Relaxed structures from a DFT study of the asymmetric 35.4° grain boundary (1 -4 1)/(-11 -4 5) (Σ27) in fluorite CoSi2

They can include metastable forms and reference structures, such as a clean host or a free molecule. Learned potentials proposed many of the starting structures, and made any amorphous part.

A form of the boundary (142 Co and 284 Si atoms), relaxed in r2SCAN:
426
Lattice="11.276 0 -0.0113 3.7587 15.9466 -0.0006 -5.5207 0.4776 29.915" pbc="T T T"
Si 11.244 3.997 -0.01
Co 1.879 7.973 0
Co 5.6 7.993 0.03
Si 3.761 11.956 0.004
Si 7.522 11.961 0.004
Si 3.714 4.036 0.065
Co 7.494 1.768 0.619
Co 11.272 1.778 0.643
Si 9.366 5.747 0.642
Si 1.877 5.769 0.646
Si 5.568 5.781 0.643
Si 5.648 13.716 0.595
Si 9.432 13.703 0.593
Si 13.169 13.692 0.603
Co 3.728 1.795 0.653
Si 7.528 7.526 1.221
Co 9.476 11.494 1.229
Si 3.755 15.495 1.233
Si 7.532 15.513 1.235
Si 11.311 15.485 1.22
Si 11.289 7.533 1.275
Si 3.733 7.589 1.337
Co 5.643 11.506 1.253
Co 13.159 11.492 1.267
Si 9.383 1.262 1.829
Si 5.621 1.319 1.862
Si 1.862 1.359 1.897
Co 7.432 5.305 1.884
Co 11.277 5.301 1.882
Si 1.903 9.287 1.922
Si 5.607 9.318 1.891
Si 9.443 9.28 1.87
Co 3.72 5.393 2.007
Si 7.578 11.056 2.44
Si 3.704 3.136 2.495
Si 7.424 3.081 2.488
Si 11.245 3.084 2.522
Si 3.759 11.083 2.518
Co 5.627 15.033 2.474
Co 9.459 15.029 2.459
Co 13.168 14.978 2.49
Si 11.306 11.068 2.567
Si 9.362 4.788 3.028
Co 7.546 8.85 3.117
Si 5.639 12.821 3.115
Si 9.483 12.816 3.108
Si 1.837 4.941 3.249
Si 5.588 4.91 3.194
Co 11.309 8.85 3.194
Si 13.18 12.78 3.193
Co 3.744 8.922 3.345
Si 7.554 14.6 3.629
Co 9.293 2.552 3.703
Si 7.437 6.633 3.72
Si 11.257 6.615 3.741
Si 3.764 14.508 3.719
Co 5.531 2.638 3.775
Co 1.879 2.744 3.831
Si 11.307 14.554 3.774
Si 3.688 6.673 3.914
Si 1.895 0.489 4.248
Si 5.772 0.382 4.3
Si 9.386 0.36 4.33
Si 5.696 8.418 4.264
Co 7.598 12.366 4.316
Si 9.41 8.384 4.374
Co 11.321 12.393 4.515
Si 1.835 8.458 4.577
Co 3.759 12.25 4.554
Si -0.041 2.154 4.915
Co 9.314 6.077 4.879
Si 7.435 2.118 4.989
Si 7.588 10.156 4.988
Si 11.295 10.145 5.091
Si 3.673 2.358 5.164
Co 1.789 6.256 5.244
Co 5.565 6.319 5.326
Co 3.855 0.137 5.407
Si 9.25 3.842 5.489
Si 5.465 3.989 5.55
Si 3.688 10.064 5.453
Si 5.76 12.019 5.546
Co 3.822 15.889 5.543
Si 9.407 11.908 5.664
Co 11.286 15.806 5.737
Si 1.85 11.797 5.784
Si 1.871 3.948 5.854
Si 7.724 13.844 6.001
Si 11.108 5.532 6.068
Si 7.556 5.582 6.061
Co 9.439 9.688 6.336
Si 3.993 13.704 6.275
Si 3.62 5.789 6.489
Si 5.795 15.417 6.496
Si 5.599 8.344 6.574
Si 11.079 13.538 6.625
Si 9.378 7.397 6.732
Si 13.25 15.663 6.737
Co -0.166 3.433 6.784
Co 1.697 9.635 6.758
Co 7.123 3.362 6.895
Si 9.296 15.616 6.895
Si 0.689 7.562 6.961
Co 3.912 3.627 7.347
Si 0.528 1.247 7.383
Co 6.113 13.339 7.443
Si 3.674 1.32 7.484
Si 7.64 9.469 7.526
Si 7.487 1.137 7.56
Si 5.804 5.25 7.718
Co 7.17 7.152 7.749
Co 4.101 9.481 7.724
Si 5.699 11.028 7.724
Si 9.101 3.581 7.907
Co 12.338 11.914 7.946
Co 9.004 13.617 7.912
Si 2.949 7.649 8.021
Si 11.035 9.958 8.015
Si 2.307 13.698 8.017
Si 7.832 11.891 8.593
Co 5.934 15.933 8.618
Si 0.292 4.017 8.753
Co -0.919 2.055 8.858
Co 4.069 5.908 8.905
Si 8.904 6.113 8.859
Si 6.152 2.543 8.957
Si 5.314 7.901 8.991
Si 2.302 10.246 9.019
Si 4.685 14.051 8.986
Co 4.767 0.157 9.145
Si 9.213 0.155 9.139
Co 7.442 4.494 9.077
Co 1.062 8.239 9.055
Si 10.41 12.215 9.139
Co 9.094 10.199 9.203
Si 2.812 4.148 9.356
Si 7.226 14.227 9.48
Si -0.172 6.42 9.668
Co 5.955 12.287 9.73
Si 7.856 8.293 9.784
Si 0.36 0.441 9.878
Co 7.199 0.683 9.932
Si 4.69 10.334 9.897
Co 4.2 2.55 10.086
Si 8.491 2.61 10.117
Si 1.601 12.49 10.125
Co 2.829 14.434 10.081
Si 9.825 14.523 10.135
Si 5.416 4.553 10.241
Si 2.302 6.61 10.3
Si 10.476 8.773 10.366
Si 2.827 0.748 10.631
Co 1.023 4.715 10.611
Si 7.235 10.673 10.753
Si -0.264 2.777 10.935
Co 9.267 6.907 10.946
Co 5.979 8.745 10.968
Si 4.113 12.756 11.049
Co 2.853 10.862 11.146
Si 7.97 4.962 11.179
Si 4.719 6.827 11.181
Si 12.159 14.907 11.201
Si 1.621 8.948 11.272
Co 10.957 12.941 11.27
Si 5.419 1.027 11.377
Si 9.717 11.006 11.437
Co 7.939 15.053 11.49
Si 2.299 3.052 11.614
Si 6.621 13.102 11.789
Co 1.007 1.175 11.922
Si -0.846 5.165 11.948
Si 7.273 7.208 12.12
Si 3.512 15.19 12.118
Si 7.868 1.303 12.209
Co 9.144 3.25 12.156
Si 4.108 9.249 12.223
Co 5.985 5.283 12.29
Si 4.751 3.334 12.388
Co 2.86 7.329 12.375
Si 0.951 11.317 12.361
Co 10.98 9.374 12.498
Si 9.113 13.385 12.568
Si 1.62 5.424 12.729
Co 7.879 11.452 12.78
Si 6.042 15.442 12.855
Si 9.775 7.485 13.049
Si 6.626 9.526 13.072
Co 4.77 13.539 13.089
Si -0.893 1.595 13.168
Si 3.507 11.603 13.256
Co 1.581 15.622 13.267
Si 7.246 3.667 13.369
Si 11.614 13.668 13.411
Co 5.991 1.737 13.454
Si 4.105 5.733 13.525
Si 0.995 7.787 13.638
Co 2.897 3.787 13.686
Si 8.492 15.756 13.652
Si 9.124 9.842 13.823
Si 1.615 1.895 13.99
Co -0.238 5.864 14.02
Si 6.011 11.895 14.099
Si -1.496 3.953 14.24
Co 7.882 7.927 14.199
Co 4.753 9.978 14.299
Si 2.857 13.984 14.324
Si 6.63 6.009 14.39
Co 1.601 12.039 14.441
Si 3.497 8.056 14.5
Si 10.993 16.054 14.528
Si 0.34 10.123 14.631
Si 4.126 2.154 14.742
Co 9.732 14.116 14.652
Si 8.464 12.207 14.893
Co 2.863 0.242 14.955
Si 1.02 4.224 15.016
Si 5.358 14.276 15.168
Co -0.248 2.314 15.258
Si 9.144 6.307 15.279
Si -1.509 0.376 15.382
Si 5.987 8.374 15.41
Co 7.883 4.391 15.468
Si 2.854 10.421 15.52
Si 6.627 2.447 15.585
Co 4.731 6.452 15.61
Co 1.602 8.503 15.71
Si 10.98 12.478 15.669
Si 3.473 4.535 15.811
Co 9.722 10.566 15.889
Si 7.869 14.535 15.919
Si 0.36 6.588 16.087
Co 6.587 12.643 16.223
Si 0.992 0.674 16.258
Si 8.489 8.643 16.272
Si 5.379 10.697 16.384
Si -2.13 2.762 16.498
Si 2.238 12.763 16.54
Co 3.493 14.693 16.455
Co 7.903 0.808 16.642
Si 5.977 4.828 16.653
Si 10.377 14.835 16.742
Co 4.714 2.891 16.821
Si 2.858 6.904 16.837
Si -0.291 8.945 16.86
Si 3.442 0.989 17.054
Co 1.605 4.978 17.129
Si 7.864 11.006 17.18
Si 0.371 3.045 17.342
Co -1.496 7.056 17.412
Si 8.533 5.113 17.548
Co 6.624 9.101 17.535
Si 4.733 13.096 17.521
Co 3.499 11.147 17.62
Si 5.376 7.182 17.687
Si 1.616 15.127 17.7
Si 5.972 1.24 17.791
Si 2.211 9.222 17.79
Co 0.34 13.18 17.753
Si 10.33 11.265 17.961
Co 8.477 15.255 17.987
Si 2.863 3.328 18.121
Si 7.185 13.378 18.295
Co 1.545 1.378 18.419
Si -0.233 5.424 18.472
Si 4.065 15.403 18.532
Co -1.473 3.489 18.64
Si 7.863 7.482 18.637
Si -2.675 1.523 18.709
Si 4.765 9.603 18.729
Si 1.514 11.468 18.731
Co 6.631 5.568 18.763
Si 5.371 3.674 18.861
Co 3.505 7.686 18.942
Co 0.217 9.524 18.963
Si 9.748 13.653 18.975
Si 2.249 5.757 19.156
Co 8.461 11.715 19.299
Si 6.657 15.682 19.279
Si -0.992 7.657 19.543
Si 7.182 9.82 19.61
Si 4.068 11.877 19.668
Si -0.341 1.907 19.774
Co 6.655 1.996 19.828
Si 7.883 3.94 19.784
Si 0.993 13.82 19.792
Co 5.284 13.88 19.823
Si 4.794 6.096 20.012
Co 2.285 15.747 19.978
Si 9.124 15.989 20.031
Si 1.628 8.137 20.125
Co 3.529 4.143 20.179
Si 9.656 10.01 20.241
Si 2.258 2.203 20.429
Si 6.672 12.282 20.553
Co 0.39 6.231 20.706
Si -0.926 4.215 20.771
Co 2.042 11.936 20.833
Si 0.271 16.275 20.771
Co 4.717 16.273 20.764
Si 4.799 2.379 20.924
Si 7.182 6.185 20.891
Co 8.422 8.191 20.855
Si 4.17 8.53 20.919
Co 5.415 10.522 21.004
Si 3.332 13.887 20.952
Si 0.58 10.317 21.05
Co 10.403 14.375 21.052
Si 9.192 12.413 21.156
Co 3.55 0.497 21.292
Si 1.652 4.539 21.317
Si 7.177 2.732 21.892
Si -1.551 6.472 21.894
Si 6.535 8.781 21.889
Co 0.48 2.813 21.998
Co -2.854 4.516 21.963
Si 0.383 12.849 22.003
Si 3.785 5.402 22.185
Co 5.383 6.949 22.185
Co 2.314 9.278 22.16
Si 3.68 11.18 22.191
Si 1.997 15.293 22.349
Si 1.844 6.961 22.384
Si 5.81 15.11 22.426
Co 3.371 3.091 22.467
Si 8.956 15.183 22.526
Co 5.572 12.803 22.562
Si 8.795 8.868 22.948
Si 0.188 0.814 23.015
Co 2.361 13.069 23.014
Co 9.65 12.997 23.125
Si -3.766 0.767 23.172
Co 7.787 6.795 23.151
Si 0.106 9.033 23.178
Si -1.595 2.892 23.284
Si 3.885 8.087 23.335
Si 3.689 1.013 23.413
Si 5.864 10.641 23.42
Si 5.491 2.726 23.635
Co 0.045 6.743 23.573
Si 1.928 10.848 23.849
Si -1.624 10.898 23.841
Si 1.76 2.586 23.909
Si 7.634 4.633 24.125
Si 7.613 12.482 24.055
Co -1.802 0.624 24.173
Si 0.077 4.522 24.246
Co 5.662 0.541 24.367
Si 3.724 4.411 24.364
Si 4.019 12.441 24.36
Si 0.234 12.588 24.42
Si 5.797 6.366 24.457
Co 5.629 16.293 24.503
Co 3.919 10.111 24.583
Co 7.695 10.174 24.665
Si 5.811 14.072 24.745
Si -1.811 6.285 24.818
Si 1.896 6.274 24.921
Si 2.049 14.312 24.921
Co 0.17 10.353 25.031
Si 9.525 14.276 24.995
Si 7.649 7.972 25.333
Co -1.837 4.037 25.394
Co 5.725 4.18 25.356
Si 0.074 8.046 25.535
Co 1.886 4.064 25.593
Si 3.788 8.013 25.645
Si 3.712 16.048 25.609
Si 0.098 16.07 25.579
Si 7.589 15.941 25.661
Si 5.796 9.757 25.996
Si -1.823 1.876 26.135
Co 7.605 13.686 26.079
Co 3.953 13.793 26.135
Si 5.72 1.922 26.19
Si -1.773 9.815 26.168
Si 2.047 9.797 26.189
Co 0.191 13.878 26.207
Si 1.93 1.83 26.281
Co 5.74 7.508 26.564
Si -3.696 3.65 26.716
Co -1.825 7.58 26.715
Si 3.896 11.52 26.715
Si 7.647 11.489 26.66
Si 0.001 3.614 26.801
Si 3.845 3.609 26.794
Co 1.938 7.58 26.793
Si 0.122 11.642 26.881
Si -1.822 5.362 27.343
Co 3.857 1.397 27.436
Co -3.684 1.452 27.419
Si 5.725 5.347 27.391
Si -1.761 13.346 27.388
Si 2.06 13.349 27.421
Si 5.78 13.294 27.415
Co 0.025 1.401 27.45
Si 1.906 5.375 27.469
Co 5.764 11.037 27.903
Si 3.877 7.112 28.018
Si 7.581 7.143 27.987
Si 0.041 7.15 28.04
Co -1.793 11.129 28.028
Co 2.052 11.125 28.025
Si 3.863 15.111 28.047
Si 7.622 15.072 28.012
Si 0.101 15.169 28.08
Co -3.675 4.938 28.643
Si 5.751 8.841 28.572
Si -1.805 8.897 28.635
Si -1.827 0.945 28.69
Si 1.952 0.917 28.675
Si 5.729 0.935 28.677
Co 0.008 4.936 28.681
Co 3.841 4.924 28.656
Si 1.956 8.904 28.689
Si -3.685 2.738 29.306
Si 0.052 2.727 29.317
Si 3.836 2.714 29.314
Si 3.916 10.649 29.266
Si 0.118 10.683 29.267
Si 7.607 10.661 29.264
Co 5.756 14.635 29.256
Co -1.788 14.652 29.267
Co 1.989 14.662 29.29
Si 5.77 12.395 29.844
Si 1.962 4.469 29.905
Co 3.884 8.437 29.88

A form of the boundary (147 Co and 294 Si atoms), relaxed in r2SCAN:
441
Lattice="11.276 0 -0.0066 3.7587 15.9466 0.0127 -2.2526 -1.5525 31.0397" pbc="T T T"
Si 0.942 0.889 0.321
Si 4.699 0.884 0.329
Si 8.437 0.892 0.315
Co 2.817 4.884 0.339
Si 8.454 8.846 0.316
Si 4.715 8.853 0.304
Si 12.22 8.851 0.323
Co 6.571 4.896 0.355
Co 10.311 4.895 0.394
Si 6.544 2.665 0.943
Si 2.845 10.618 0.886
Si 6.585 10.605 0.891
Si 10.341 10.608 0.9
Co 4.7 14.61 0.915
Co 12.209 14.608 0.913
Si 2.802 2.664 0.966
Si 10.308 2.667 0.96
Co 8.477 14.612 0.953
Si 4.719 12.379 1.503
Si 8.465 12.38 1.528
Si 12.225 12.392 1.535
Si 4.694 4.438 1.59
Si 12.219 4.435 1.588
Si 8.43 4.48 1.647
Co 2.852 8.417 1.572
Co 6.58 8.408 1.591
Co 10.328 8.402 1.589
Si 6.575 14.132 2.146
Co 0.907 2.209 2.212
Co 4.688 2.206 2.224
Co 8.407 2.233 2.199
Si 2.86 6.208 2.208
Si 6.574 6.205 2.247
Si 10.35 14.183 2.204
Si 14.093 14.169 2.16
Si 10.325 6.21 2.267
Si 0.889 -0.018 2.796
Si 4.691 -0.021 2.844
Si 8.438 0.001 2.769
Si 12.242 7.975 2.813
Co 2.863 11.944 2.759
Co 6.581 11.908 2.767
Co 10.338 11.92 2.79
Si 4.711 7.986 2.866
Si 8.45 7.986 2.866
Si 2.786 1.711 3.419
Si 10.287 1.787 3.43
Si 2.893 9.742 3.445
Si 10.338 9.723 3.435
Si 6.567 1.792 3.509
Co 4.711 5.753 3.516
Co 12.289 5.756 3.477
Si 6.57 9.718 3.474
Co 8.408 5.811 3.606
Si 4.673 3.543 4.049
Si 8.341 3.565 4.05
Si 8.447 11.443 4.001
Si 4.714 11.483 4.042
Si 12.265 11.509 3.984
Si 0.881 3.543 4.062
Co 6.503 15.408 4.05
Co 10.382 15.544 4.134
Co 14.039 15.499 4.071
Si 2.877 13.243 4.624
Si 6.565 13.207 4.634
Si 10.375 13.299 4.593
Si 10.392 5.427 4.673
Co 12.31 9.311 4.696
Si 2.843 5.262 4.771
Co 8.388 9.23 4.842
Co 4.74 9.321 4.825
Si 6.534 5.322 4.886
Si 8.443 14.988 5.229
Co 10.176 3.186 5.299
Si 4.705 7.087 5.329
Si 12.395 7.088 5.327
Si 4.621 14.956 5.297
Co 2.73 2.955 5.377
Si 12.223 15.101 5.397
Co 6.601 3.108 5.49
Si 8.366 6.988 5.633
Si 10.415 8.973 5.822
Co 12.28 12.899 5.829
Si 2.608 0.727 5.896
Si 10.211 0.934 5.859
Co 8.519 12.788 5.867
Co 4.693 12.697 6.022
Si 4.738 2.248 6.096
Si 6.528 8.672 6.14
Si 2.848 8.822 6.063
Si 6.706 0.77 6.192
Si 0.759 2.595 6.439
Co 10.553 6.862 6.543
Si 12.318 10.672 6.472
Si 8.618 10.604 6.578
Si 8.453 2.627 6.759
Co 3.024 6.538 6.767
Si 4.553 10.442 6.926
Si 10.425 12.211 6.912
Si 10.01 4.712 6.986
Co 6.177 6.458 7.019
Si 6.654 12.49 7.02
Co 4.596 0.298 7.097
Si 2.509 4.333 7.179
Si 2.744 12.461 7.218
Co 0.577 0.249 7.276
Si 5.47 4.23 7.361
Co 8.787 0.513 7.69
Si 9 14.119 7.693
Si 1.086 6.256 7.82
Si 12.193 14.197 7.791
Si 4.672 13.957 7.859
Co 3.786 2.654 7.973
Co 8.749 6.432 8.135
Si 10.084 8.319 8.159
Co 2.517 10.469 8.232
Si 2.548 0.643 8.325
Co 11.703 4.042 8.273
Si 7.722 4.494 8.345
Co 5.794 8.764 8.326
Si 7.028 10.559 8.352
Si 4.499 6.823 8.547
Si -0.055 1.853 8.685
Si 12.543 8.808 8.918
Co 10.682 12.965 8.952
Si 5.073 1.026 9.062
Si 9.512 10.986 9.137
Co 9.148 2.885 9.161
Co 7.637 15.007 9.217
Si 3.245 15.319 9.205
Si 2.065 2.911 9.344
Si 10.03 5.019 9.443
Co 5.87 5.138 9.448
Si 7.021 7.16 9.42
Si 6.477 13.072 9.401
Si 3.87 9.097 9.536
Co 13.305 13.032 9.469
Si 7.684 1.189 9.642
Co 2.478 7.083 9.567
Si 11.979 11.165 9.78
Si 4.562 3.325 9.992
Co 10.693 9.262 10.041
Si 1.292 5.21 10.176
Si 8.863 13.331 10.217
Co 4.439 13.589 10.245
Si 9.419 7.316 10.317
Co 7.619 11.377 10.342
Co 12.656 15.395 10.443
Si 6.358 9.424 10.484
Si 3.325 11.443 10.467
Si 5.808 15.387 10.469
Si 7.128 3.554 10.649
Si 10.089 1.384 10.661
Si 3.917 5.624 10.791
Co 5.89 1.664 10.934
Si 11.351 13.577 11.004
Si 11.993 7.625 11.119
Si 4.559 -0.262 11.275
Co 2.689 3.72 11.282
Co 10.718 5.743 11.405
Si 8.861 9.723 11.373
Si 1.426 1.799 11.48
Co 7.593 7.818 11.539
Si 5.671 11.826 11.502
Si 9.521 3.788 11.57
Co 4.45 9.872 11.639
Si 6.382 5.878 11.666
Si 2.662 13.876 11.727
Si 3.212 7.924 11.811
Co 12.729 11.95 11.823
Si 7.073 -0.023 11.961
Si 11.404 10.033 12.124
Si 3.96 2.073 12.272
Co 9.534 14.036 12.271
Si 8.275 12.101 12.428
Co 2.635 0.163 12.462
Si 0.742 4.138 12.483
Co 10.761 2.168 12.597
Si 5.11 14.151 12.557
Si 8.85 6.22 12.655
Si 9.497 0.223 12.784
Co 7.651 4.264 12.752
Si 5.724 8.269 12.785
Co 4.494 6.335 12.894
Si 2.622 10.315 12.959
Si 6.41 2.36 13.077
Co 1.387 8.39 13.14
Si 10.822 12.35 13.18
Si 3.267 4.434 13.336
Co 9.541 10.461 13.408
Si 11.385 6.486 13.479
Si 7.618 14.45 13.466
Si 8.251 8.55 13.641
Co 6.339 12.529 13.577
Si 0.749 0.578 13.714
Si 5.11 10.586 13.788
Co 3.245 14.601 13.796
Si 8.894 2.664 13.895
Co 7.676 0.715 14.049
Si 5.777 4.732 14.038
Si 13.291 12.65 13.99
Si 2.632 6.775 14.223
Co 4.545 2.802 14.338
Si 10.167 14.764 14.321
Si 10.781 8.82 14.428
Si 3.252 0.899 14.543
Co 1.361 4.873 14.542
Si 7.613 10.892 14.629
Si 0.106 2.947 14.714
Co 9.499 6.936 14.726
Si 8.26 4.998 14.893
Co 6.366 8.975 14.889
Si 4.485 12.97 14.877
Si 5.127 7.042 15.049
Co 3.249 11.032 15.061
Si 12.671 15.036 15.118
Si 5.798 1.16 15.346
Si 2.011 9.106 15.258
Co 11.43 13.095 15.257
Co 4.503 -0.762 15.52
Si 2.624 3.228 15.547
Si 10.14 11.195 15.493
Si 6.966 13.263 15.694
Co 1.334 1.328 15.783
Si 10.752 5.317 15.782
Si 0.092 -0.612 15.922
Co 9.515 3.391 15.979
Si 7.637 7.381 15.991
Si 4.504 9.425 16.147
Si 8.279 1.453 16.163
Co 6.397 5.449 16.151
Co 3.264 7.487 16.314
Si 12.658 11.476 16.326
Si 5.15 3.531 16.411
Co 11.403 9.55 16.497
Si 9.512 13.524 16.497
Si 1.983 5.604 16.612
Si 2.597 -0.341 16.718
Co 8.219 11.621 16.702
Si 10.131 7.648 16.816
Si 6.987 9.692 17.002
Co 5.088 13.708 16.99
Si -0.527 1.773 17.05
Si 3.87 11.759 17.145
Co 9.518 -0.178 17.243
Si 7.654 3.838 17.252
Si 12.015 13.845 17.326
Si 4.513 5.873 17.398
Co 6.425 1.895 17.463
Si 5.146 -0.027 17.574
Co 3.223 3.962 17.632
Si 1.378 7.937 17.561
Si 9.497 9.99 17.703
Si 1.942 2.073 17.86
Co 11.377 6.033 17.9
Si 6.354 12.064 17.963
Si 10.142 4.108 18.08
Co 8.27 8.088 18.146
Si 7.04 6.154 18.254
Co 5.113 10.159 18.288
Si 3.267 14.2 18.256
Si 3.914 8.203 18.385
Co 2.003 12.255 18.443
Si 7.654 0.272 18.483
Si 4.489 2.322 18.611
Si 12.022 10.286 18.557
Co 10.129 14.26 18.578
Co 3.23 0.387 18.769
Si 8.804 12.35 18.768
Si 1.36 4.39 18.916
Si 5.691 14.446 19.079
Co 0.035 2.473 19.217
Si 9.552 6.5 19.229
Si 10.102 0.547 19.313
Co 8.314 4.551 19.401
Si 6.381 8.545 19.374
Si 7.093 2.597 19.538
Co 5.171 6.605 19.501
Si 3.243 10.635 19.47
Co 2.046 8.68 19.635
Si 11.338 12.624 19.559
Si 3.902 4.701 19.667
Co 10.075 10.703 19.757
Si 8.205 14.685 19.765
Si 0.771 6.798 19.921
Si 1.413 0.846 20.035
Co 6.873 12.76 20.106
Si 8.847 8.799 20.249
Si 5.635 10.869 20.391
Si 2.675 13.039 20.379
Co 0.108 -0.971 20.597
Si 6.956 -0.964 20.571
Si 9.438 2.981 20.573
Si 6.406 5 20.556
Co 5.145 3.046 20.698
Si 3.345 7.107 20.723
Co 8.325 0.834 20.795
Si 3.901 1.092 20.823
Si 11.472 9.213 20.864
Co 2.071 5.161 20.999
Si 8.202 11.099 21.048
Si 0.785 3.258 21.26
Si 5.08 13.234 21.398
Si 8.894 5.326 21.504
Co 10.285 7.34 21.473
Co -0.541 1.391 21.571
Si 6.287 1.351 21.639
Si 5.743 7.263 21.62
Co 6.894 9.285 21.592
Si 2.734 9.404 21.597
Si 10.699 11.513 21.695
Si 9.519 -0.896 21.835
Co 5.127 -0.584 21.823
Si 3.252 3.437 21.903
Co 3.616 11.538 21.879
Si 7.691 13.398 21.978
Co 2.082 1.459 22.088
Si 0.221 5.615 22.122
Si 12.819 12.571 22.355
Si 8.265 7.6 22.492
Si 5.736 3.865 22.688
Co 6.97 5.659 22.714
Si 5.042 9.93 22.695
Si 10.216 13.78 22.715
Co 10.247 3.954 22.808
Co 12.337 10.381 22.76
Si 2.68 6.105 22.88
Co 4.015 7.991 22.904
Co 8.978 11.769 23.067
Si 0.571 0.226 23.249
Si 8.092 0.467 23.18
Si 11.678 8.167 23.219
Si 3.764 0.304 23.347
Co 3.977 13.91 23.35
Si 7.294 10.193 23.678
Si 10.02 1.962 23.822
Co 12.187 14.175 23.764
Si 10.255 10.09 23.861
Co 8.168 14.125 23.943
Si 6.11 1.933 24.019
Co 6.587 7.965 24.021
Si 2.339 2.212 24.128
Si 8.21 3.981 24.114
Si 2.754 9.711 24.054
Co 9.74 7.885 24.273
Si 4.311 11.796 24.281
Si 4.146 3.819 24.462
Co 2.211 7.561 24.497
Si 0.446 3.751 24.568
Si 12.005 11.829 24.601
Si 6.058 13.653 24.848
Si 6.235 5.751 24.9
Si 8.026 12.175 24.943
Co 8.071 1.726 25.018
Si 9.916 5.601 24.977
Si 10.156 13.696 25.144
Co 0.483 1.524 25.211
Co 4.245 1.635 25.173
Si 2.349 5.45 25.218
Si 2.553 13.489 25.18
Si 4.398 7.435 25.407
Co 6.163 11.315 25.55
Si 0.541 -0.677 25.643
Si 8.143 -0.533 25.743
Si 0.369 7.335 25.713
Si 8.059 7.336 25.711
Co 2.588 11.237 25.741
Co 10.034 11.468 25.663
Si 4.321 -0.564 25.811
Co 8.024 5.103 26.214
Co 4.376 5.193 26.198
Si 6.23 9.102 26.153
Co 0.453 5.112 26.344
Si 9.921 9.162 26.269
Si 2.389 1.124 26.446
Si 6.199 1.217 26.406
Si 9.887 1.18 26.416
Si 2.372 8.996 26.367
Co 2.382 -1.121 26.906
Co -1.275 -1.076 26.969
Co 6.261 -0.984 26.99
Si 8.05 2.94 26.998
Si 4.317 2.98 27.039
Si 4.423 10.858 26.99
Si 8.091 10.88 26.991
Si 11.883 10.88 26.978
Si 0.499 2.914 27.056
Co 4.356 8.612 27.434
Co 8.053 8.67 27.524
Si 6.197 12.631 27.531
Si 2.425 4.7 27.605
Si 6.193 4.705 27.566
Si 9.871 4.681 27.595
Co 0.475 8.667 27.563
Si 2.477 12.636 27.61
Si 9.978 12.712 27.621
Co 2.426 2.504 28.25
Si 0.522 6.449 28.227
Si 4.314 6.437 28.174
Si 8.053 6.437 28.173
Si 8.073 14.444 28.195
Si 11.875 14.442 28.244
Co 6.183 2.516 28.272
Co 9.901 2.479 28.281
Si 4.326 14.422 28.271
Si 2.414 0.24 28.836
Si 2.438 8.213 28.773
Si 6.19 8.218 28.793
Si 9.904 8.215 28.832
Co 4.357 12.19 28.841
Co 8.076 12.217 28.816
Co 11.857 12.215 28.828
Si -1.33 0.254 28.88
Si 6.189 0.291 28.894
Co 6.184 6.015 29.448
Si 4.334 9.943 29.392
Si 11.821 9.989 29.446
Si 0.539 2.032 29.505
Si 4.299 2.043 29.511
Si 8.045 2.044 29.537
Co 2.436 6.021 29.45
Co 9.912 6.006 29.468
Si 8.07 9.985 29.45
Co 0.555 -0.185 30.126
Co 4.287 -0.188 30.087
Co 8.064 -0.187 30.125
Si 2.423 3.815 30.139
Si 6.179 3.819 30.149
Si 2.456 11.756 30.08
Si 6.219 11.759 30.097
Si 9.962 11.759 30.074
Si 9.919 3.805 30.153
Co 2.453 9.529 30.646
Si 0.544 5.572 30.716
Si 4.31 5.577 30.724
Si 8.049 5.57 30.736
Co 6.192 9.527 30.685
Co 9.947 9.539 30.701
Si 4.326 13.531 30.725
Si 8.064 13.539 30.711
Si 11.822 13.535 30.719
